Relaxed structures: P2/c InNbO4(110) on I-42d CuAlS2(110)

2 cells of InNbO4(110) on 2 of CuAlS2(110), with [1-10] along [1-10]; the film is strained by +1.6% and −1.2% in the plane and +0.0% along its normal. The learned potential PET-MAD placed the film on the substrate, for up to three pairs of terminations. DFT then relaxed up to 6 Å on each side of the interface, with the rest of the substrate held and the rest of the film rigid, and the same atoms of each slab alone.

The interface (20 Al, 20 Cu, 20 In, 20 Nb, 80 O and 40 S atoms), relaxed in r2SCAN+rVV10:
200
Lattice="4.3384 6.0726 0 -8.5 6.0726 0 0 0 50.4" pbc="T T F"
S -7.418 5.329 6.669
S -0.998 5.329 6.669
S -3.199 2.352 7.042
S -5.279 8.424 7.042
Al -1.331 3.421 7.59
Cu -5.635 6.247 7.58
Cu 0.784 6.247 7.58
Al -3.411 9.493 7.59
Cu -1.886 5.835 8.689
Cu -3.966 11.908 8.689
S 0.036 2.184 8.85
Al 2.129 3.019 8.871
S -4.165 5.283 8.942
S 2.254 5.283 8.942
S -2.045 8.257 8.85
Al 0.048 9.092 8.871
Cu -1.04 3.022 10.696
Al -5.267 6.083 10.737
Al 1.153 6.083 10.737
S -5.289 8.342 10.736
S 1.13 8.342 10.736
Cu -3.121 9.095 10.696
S -7.402 5.323 10.766
S -0.983 5.323 10.766
Al 0 0 12.609
S 0.008 2.257 12.634
Cu -4.25 3.036 12.609
Cu 2.169 3.036 12.609
S -4.214 5.333 12.585
S 2.205 5.333 12.585
Al -2.081 6.073 12.609
S -2.073 8.33 12.634
S -3.173 2.297 14.499
Al -1.04 3.036 14.475
S -1.033 5.293 14.45
Cu -5.29 6.073 14.475
Cu 1.129 6.073 14.475
S -5.254 8.37 14.499
Al -3.121 9.109 14.475
S -3.114 11.366 14.45
Cu 0 0 16.341
S 0.036 2.297 16.316
Al -4.25 3.036 16.341
Al 2.169 3.036 16.341
Cu -2.081 6.073 16.341
S -2.045 8.37 16.316
S -4.242 5.293 16.365
S 2.177 5.293 16.365
Cu -1.04 3.036 18.206
S -7.423 5.333 18.231
S -1.004 5.333 18.231
Al -5.29 6.073 18.206
Al 1.129 6.073 18.206
S -5.283 8.33 18.182
S 1.136 8.33 18.182
Cu -3.121 9.109 18.206
Cu 2.139 3.049 20.048
S 2.197 5.339 20.042
Al -0.002 0.003 20.078
S -0.021 2.265 20.135
Cu -4.24 3.031 20.082
S -4.212 5.326 20.057
Al -2.077 6.051 20.079
S -2.056 8.311 20.065
S -7.388 5.281 21.875
S -1.026 5.28 21.942
Cu 1.118 6.104 21.916
S -5.309 8.352 21.92
Al -3.175 9.094 21.856
S -3.214 2.348 22.018
Al -1.049 3.001 22.011
Cu -5.194 6.05 22.005
Cu -2.446 6.138 23.435
Cu -0.052 0.041 23.639
S 2.198 5.348 23.747
S -2.124 8.355 23.724
S 0.07 2.28 23.909
Al 0.035 9.081 23.92
Al -6.166 9.218 23.864
S -4.388 5.289 24.017
O -4.962 8.528 24.988
O 0.99 8.269 25.183
O -3.185 11.279 25.349
O -0.252 5.025 25.361
In -1.44 3.365 25.838
In -5.788 6.405 25.833
Nb 0.819 6.397 25.932
Nb -3.503 9.552 25.912
O -1.869 9.005 26.481
O -2.664 4.899 26.584
O 2.465 6.04 26.569
O -6.939 7.963 26.59
O -0.093 6.693 27.555
O -4.394 9.671 27.55
O -0.929 2.551 27.692
O -5.17 5.616 27.684
Nb -3.267 5.355 28.231
Nb 0.976 2.328 28.265
In -1.1 8.412 28.32
In 3.168 5.369 28.378
O -2.934 7.227 28.434
O 1.312 4.196 28.453
O -3.588 3.281 28.563
O -7.821 6.312 28.565
O -1.714 4.724 29.341
O -5.967 7.764 29.349
O 1.978 6.848 29.425
O -2.275 9.884 29.385
Nb -2.033 2.628 29.596
In 0.155 5.628 29.58
Nb -6.268 5.659 29.601
In -4.083 8.636 29.584
O -0.138 2.445 30.108
O -4.383 5.487 30.108
O -0.759 7.467 30.269
O -4.987 10.481 30.28
O -2.722 2.95 31.309
O -6.972 5.986 31.309
O 0.906 4.958 31.464
O -3.344 7.994 31.464
In 0.642 1.785 31.972
In -3.608 4.821 31.972
Nb 2.81 4.806 31.979
Nb -1.44 7.843 31.979
O -1.742 5.743 32.232
O 3.152 6.649 32.199
O -5.992 8.78 32.232
O -1.098 9.685 32.199
O -0.542 3.224 33.095
O -4.792 6.26 33.095
O 0.1 7.167 33.06
O -4.15 10.203 33.06
In -2.372 2.017 33.32
In -6.622 5.053 33.32
Nb -0.202 5.067 33.314
Nb -4.452 8.103 33.314
O 1.7 4.916 33.829
O -2.55 7.952 33.829
O -3.257 3.889 33.984
O -7.507 6.925 33.984
O -0.889 5.426 35.026
O -5.139 8.463 35.026
O -1.6 1.362 35.181
O -5.85 4.398 35.181
Nb 0.304 1.21 35.696
Nb -3.946 4.246 35.696
In 2.474 4.261 35.689
In -1.776 7.297 35.689
O 0.647 3.053 35.915
O -3.603 6.089 35.915
O 0.091 8.22 35.949
O -4.159 11.256 35.949
O -2.405 3.571 36.776
O 1.291 5.7 36.812
O -6.655 6.607 36.776
O -2.959 8.737 36.812
In -0.54 4.493 37.036
In -4.79 7.53 37.036
Nb 1.631 7.543 37.031
Nb -2.619 10.579 37.031
O -0.806 1.32 37.546
O -5.056 4.356 37.546
O -1.425 6.365 37.701
O -5.675 9.402 37.701
O 0.922 7.926 38.731
O -3.328 10.963 38.731
O 0.249 3.835 38.891
O -4.001 6.872 38.891
In -0.053 0.672 39.4
In -4.303 3.709 39.4
Nb 2.131 3.662 39.414
Nb -2.119 6.699 39.414
O 2.442 5.513 39.636
O -1.808 8.549 39.636
O -2.43 4.594 39.69
O -6.68 7.631 39.69
O -1.23 2.09 40.494
O -5.48 5.126 40.494
O -0.573 6.027 40.479
O -4.823 9.063 40.479
In 1.257 6.998 40.682
In -2.993 10.034 40.682
Nb -0.86 3.929 40.759
Nb -5.11 6.965 40.759
O 1.044 3.696 41.306
O -3.206 6.733 41.306
O 0.246 8.771 41.401
O -4.004 11.807 41.401
O -1.389 4.256 42.471
O -5.639 7.292 42.471
O 1.983 6.705 42.605
O -2.267 9.741 42.605
Nb 3.601 6.026 43.017
Nb -0.649 9.062 43.017
In 1.701 2.809 43.09
In -2.549 5.845 43.09
O 3.021 4.331 43.689
O -1.229 7.367 43.689
O 0.276 1.385 43.751
O -3.974 4.421 43.751

The strained slab of P2/c InNbO4(110) alone (20 In, 20 Nb and 80 O atoms), relaxed in r2SCAN+rVV10:
120
Lattice="4.3384 6.0726 0 -8.5 6.0726 0 0 0 32" pbc="T T F"
O -0.208 4.895 6.742
O -4.444 7.937 6.739
O 1.365 8.03 6.811
O -2.85 11.063 6.808
In -1.626 3.462 7.403
In -5.859 6.506 7.402
Nb 0.797 6.33 7.481
Nb -3.43 9.367 7.477
O 2.419 5.664 7.894
O -1.815 8.69 7.895
O -2.786 5.048 8.031
O -7.03 8.084 8.03
O -0.084 6.614 9.103
O -4.324 9.658 9.092
O -0.965 2.577 9.198
O -5.214 5.616 9.202
Nb 0.944 2.346 9.745
Nb -3.306 5.383 9.748
In 3.155 5.354 9.813
In -1.094 8.39 9.821
O -3.595 3.285 10.024
O 1.312 4.185 10.006
O -7.846 6.322 10.024
O -2.939 7.224 10.006
O -1.74 4.724 10.819
O -5.99 7.761 10.818
O 1.983 6.84 10.878
O -2.268 9.877 10.879
Nb -2.049 2.619 11.087
In 0.139 5.61 11.099
Nb -6.299 5.657 11.087
In -4.111 8.65 11.097
O -0.166 2.45 11.609
O -4.416 5.486 11.611
O -0.75 7.466 11.776
O -5.002 10.504 11.774
O -2.739 2.952 12.805
O -6.989 5.988 12.805
O 0.889 4.96 12.96
O -3.361 7.996 12.96
In 0.625 1.786 13.468
In -3.625 4.823 13.468
Nb 2.793 4.808 13.475
Nb -1.457 7.844 13.475
O -1.759 5.745 13.728
O 3.135 6.651 13.695
O -6.009 8.781 13.728
O -1.115 9.687 13.695
O -0.559 3.226 14.591
O -4.809 6.262 14.591
O 0.084 7.168 14.556
O -4.167 10.205 14.556
In -2.389 2.019 14.816
In -6.639 5.055 14.816
Nb -0.219 5.069 14.81
Nb -4.469 8.105 14.81
O 1.683 4.918 15.325
O -2.567 7.954 15.325
O -3.274 3.89 15.48
O -7.524 6.927 15.48
O -0.906 5.428 16.521
O -5.156 8.464 16.521
O -1.617 1.363 16.677
O -5.867 4.4 16.677
Nb 0.287 1.212 17.192
Nb -3.963 4.248 17.192
In 2.457 4.263 17.184
In -1.793 7.299 17.184
O 0.629 3.054 17.411
O -3.621 6.091 17.411
O 0.074 8.221 17.445
O -4.176 11.257 17.445
O -2.422 3.572 18.272
O 1.274 5.702 18.307
O -6.672 6.609 18.272
O -2.976 8.738 18.307
In -0.557 4.495 18.532
In -4.807 7.531 18.532
Nb 1.614 7.545 18.527
Nb -2.636 10.581 18.527
O -0.823 1.322 19.041
O -5.073 4.358 19.041
O -1.442 6.367 19.197
O -5.692 9.403 19.197
O 0.905 7.928 20.227
O -3.345 10.964 20.227
O 0.232 3.837 20.387
O -4.018 6.873 20.387
In -0.07 0.674 20.896
In -4.32 3.71 20.896
Nb 2.114 3.664 20.91
Nb -2.136 6.7 20.91
O 2.425 5.514 21.132
O -1.825 8.551 21.132
O -2.447 4.596 21.186
O -6.697 7.632 21.186
O -1.247 2.092 21.99
O -5.497 5.128 21.99
O -0.59 6.028 21.975
O -4.84 9.065 21.975
In 1.24 7 22.178
In -3.01 10.036 22.178
Nb -0.877 3.93 22.255
Nb -5.127 6.967 22.255
O 1.027 3.698 22.802
O -3.223 6.734 22.802
O 0.229 8.773 22.897
O -4.021 11.809 22.897
O -1.406 4.257 23.967
O -5.656 7.293 23.967
O 1.966 6.706 24.101
O -2.284 9.742 24.101
Nb 3.584 6.027 24.512
Nb -0.666 9.063 24.512
In 1.684 2.81 24.586
In -2.566 5.846 24.586
O 0.259 1.387 25.247
O 3.004 4.332 25.185
O -3.991 4.423 25.247
O -1.246 7.369 25.185
